Relaxed structures: Cmcm YSi(010) on P4/mmm NbRu(111)

2 cells of YSi(010) on 2 of NbRu(111), with [100] along [1-10]; the film is strained by +4.8% and +0.5% in the plane and −0.7% along its normal. The learned potential PET-MAD placed the film on the substrate, for up to three pairs of terminations. DFT then relaxed up to 6 Å on each side of the interface, with the rest of the substrate held and the rest of the film rigid, and the same atoms of each slab alone.

The interface (14 Nb, 14 Ru, 12 Si and 12 Y atoms), relaxed in r2SCAN+rVV10:
52
Lattice="4.2973 0 0 0 8.0419 0 0 0 40.32" pbc="T T F"
Nb 2.159 0.493 6.949
Nb 0.01 4.514 6.949
Ru 0.005 1.8 7.76
Ru 2.154 5.822 7.76
Nb 2.154 3.143 8.392
Nb 0.005 7.164 8.392
Ru 2.154 0.457 9.444
Ru 0.005 4.478 9.444
Nb 0.003 1.842 10.38
Nb 2.152 5.863 10.38
Ru 2.15 3.173 11.205
Ru 0.001 7.193 11.205
Nb 2.149 0.572 12.201
Nb 0 4.593 12.201
Ru 0 2.008 13.109
Ru 2.149 6.029 13.109
Nb 2.149 3.559 14.012
Nb 0 7.561 14.019
Ru 2.149 0.964 14.962
Ru 0.001 5.047 15.005
Nb 0.001 2.367 15.733
Nb 2.149 6.324 15.827
Ru 0.001 7.678 16.697
Ru 2.149 3.691 16.77
Nb 2.149 1.022 17.58
Nb 0.001 4.966 17.687
Ru 2.149 6.451 18.42
Ru 0.001 2.232 18.456
Y 2.15 3.902 19.925
Si 0.001 6.115 20.097
Y 2.15 0.338 20.411
Si 0.001 2.225 20.91
Si 0.001 4.364 22.203
Si 0.001 0.387 22.544
Y 2.15 6.295 22.981
Y 2.15 2.386 23.092
Y 0.001 0.347 25.347
Y 0.001 4.368 25.347
Si 2.15 2.356 26.005
Si 2.15 6.377 26.005
Si 2.15 0.346 27.596
Si 2.15 4.367 27.596
Y 0.002 2.357 28.256
Y 0.002 6.378 28.256
Y 2.151 0.346 30.561
Y 2.151 4.367 30.561
Si 0.001 2.358 31.255
Si 0.001 6.379 31.255
Si 0.001 0.346 32.81
Si 0.001 4.367 32.81
Y 2.151 2.36 33.383
Y 2.151 6.381 33.383

The strained slab of Cmcm YSi(010) alone (12 Si and 12 Y atoms), relaxed in r2SCAN+rVV10:
24
Lattice="4.2973 0 0 0 8.0419 0 0 0 26.88" pbc="T T F"
Y 2.151 0.117 6.852
Y 2.151 4.138 6.852
Si 0.002 2.127 7.362
Si 0.002 6.148 7.362
Si 0.002 0.117 9.019
Si 0.002 4.138 9.019
Y 2.151 2.127 9.671
Y 2.151 6.148 9.671
Y 0.002 0.117 11.987
Y 0.002 4.138 11.987
Si 2.151 2.126 12.645
Si 2.151 6.146 12.645
Si 2.151 0.116 14.236
Si 2.151 4.137 14.236
Y 0.003 2.127 14.896
Y 0.003 6.147 14.896
Y 2.152 0.116 17.202
Y 2.152 4.137 17.202
Si 0.002 2.128 17.896
Si 0.002 6.149 17.896
Si 0.002 0.116 19.45
Si 0.002 4.137 19.45
Y 2.152 2.13 20.023
Y 2.152 6.151 20.023

The interface (14 Nb, 14 Ru, 12 Si and 12 Y atoms), relaxed in r2SCAN+rVV10:
52
Lattice="4.2973 0 0 0 8.0419 0 0 0 40.32" pbc="T T F"
Ru 0.005 1.937 6.848
Ru 2.154 5.958 6.848
Nb 2.156 3.344 7.389
Nb 0.008 7.364 7.389
Ru 2.155 0.599 8.523
Ru 0.006 4.62 8.523
Nb 0.005 1.982 9.244
Nb 2.154 6.003 9.244
Ru 2.153 3.306 10.159
Ru 0.004 7.327 10.159
Nb 2.151 0.656 11.161
Nb 0.002 4.678 11.161
Ru 0 2.008 12.022
Ru 2.149 6.029 12.022
Nb 2.149 3.444 12.93
Nb 0 7.465 12.93
Ru 4.297 4.831 13.83
Ru 2.148 0.85 13.909
Nb 2.148 6.168 14.691
Nb 4.296 2.184 15.026
Ru 2.148 3.644 15.471
Ru 4.296 7.389 15.609
Nb 2.147 0.631 16.61
Nb 4.296 4.578 16.933
Ru 2.147 6.092 17.291
Ru 4.295 1.487 17.78
Nb 2.147 3.087 17.918
Nb 4.295 7.087 18.416
Si 4.295 3.237 19.519
Y 2.146 0.932 20.166
Y 2.146 5.222 20.162
Si 4.294 7.088 21.056
Si 4.293 1.049 22.486
Si 4.294 5.119 22.504
Y 2.145 3.081 23.038
Y 2.145 7.09 23.201
Y 4.293 1.054 25.438
Y 4.293 5.075 25.438
Si 2.145 3.062 26.096
Si 2.145 7.083 26.096
Si 2.145 1.052 27.687
Si 2.145 5.073 27.687
Y 4.294 3.063 28.348
Y 4.294 7.084 28.348
Y 2.146 1.053 30.652
Y 2.146 5.074 30.652
Si 4.293 3.065 31.346
Si 4.293 7.086 31.346
Si 4.293 1.053 32.901
Si 4.293 5.074 32.901
Y 2.146 3.067 33.474
Y 2.146 7.088 33.474
